Relaxed structures: V(110) on TiN(001) (rock salt structure)

The metal film is strained to fit the substrate, and the learned potential PET-MAD placed it. DFT then relaxed the substrate's upper half and the film's two nearest planes, with the rest of the film rigid.

The substrate's slab alone (20 N and 20 Ti atoms), relaxed in r2SCAN+rVV10:
40
Lattice="2.9876 2.9876 0 -5.9753 8.9629 0 0 0 26.0097" pbc="T T F"
N 0 2.987 5.5
N 2.987 2.987 5.5
N -2.988 5.975 5.5
N 0 5.975 5.5
N -2.988 8.963 5.5
Ti 1.494 1.493 5.66
Ti -1.494 4.481 5.66
Ti 1.494 4.481 5.66
Ti -4.482 7.469 5.66
Ti -1.494 7.469 5.66
Ti 0 0 7.657
N 1.494 1.494 7.657
Ti 0 2.988 7.657
N -1.494 4.481 7.657
N 1.494 4.481 7.657
Ti -2.988 5.975 7.657
Ti 0 5.975 7.657
N -4.481 7.469 7.657
N -1.494 7.469 7.657
Ti -2.988 8.963 7.657
N 0 0 9.789
Ti 1.494 1.494 9.762
N 0 2.988 9.789
Ti -1.493 4.482 9.762
Ti 1.494 4.482 9.762
N -2.987 5.976 9.789
N 0.001 5.976 9.789
Ti -4.481 7.469 9.762
Ti -1.493 7.469 9.762
N -2.987 8.963 9.789
Ti 0.001 0 11.779
Ti 0.001 2.988 11.779
Ti -2.987 5.976 11.779
Ti 0.001 5.976 11.779
Ti -2.987 8.963 11.779
N 1.494 1.494 11.936
N -1.493 4.482 11.936
N 1.494 4.482 11.936
N -4.481 7.469 11.936
N -1.493 7.469 11.936

The strained film alone (28 V atoms), relaxed in r2SCAN+rVV10:
28
Lattice="2.9876 2.9876 0 -5.9753 8.9629 0 0 0 26.0097" pbc="T T F"
V 0.869 1.367 14.36
V -1.265 3.501 14.36
V 1.295 3.928 14.36
V -3.399 5.635 14.36
V -0.839 6.062 14.36
V -2.973 8.196 14.36
V -2.546 10.757 14.36
V -0.2 2.435 16.31
V 2.361 2.861 16.31
V -2.334 4.569 16.31
V 0.227 4.995 16.31
V -4.468 6.703 16.31
V -1.907 7.129 16.31
V -4.041 9.263 16.31
V 0.867 1.369 18.359
V -1.267 3.503 18.359
V 1.294 3.93 18.359
V -3.401 5.637 18.359
V -0.84 6.064 18.359
V -2.974 8.198 18.359
V -2.547 10.758 18.359
V -0.2 2.436 20.464
V 2.361 2.863 20.464
V -2.334 4.57 20.464
V 0.227 4.997 20.464
V -4.468 6.704 20.464
V -1.907 7.131 20.464
V -4.041 9.265 20.464
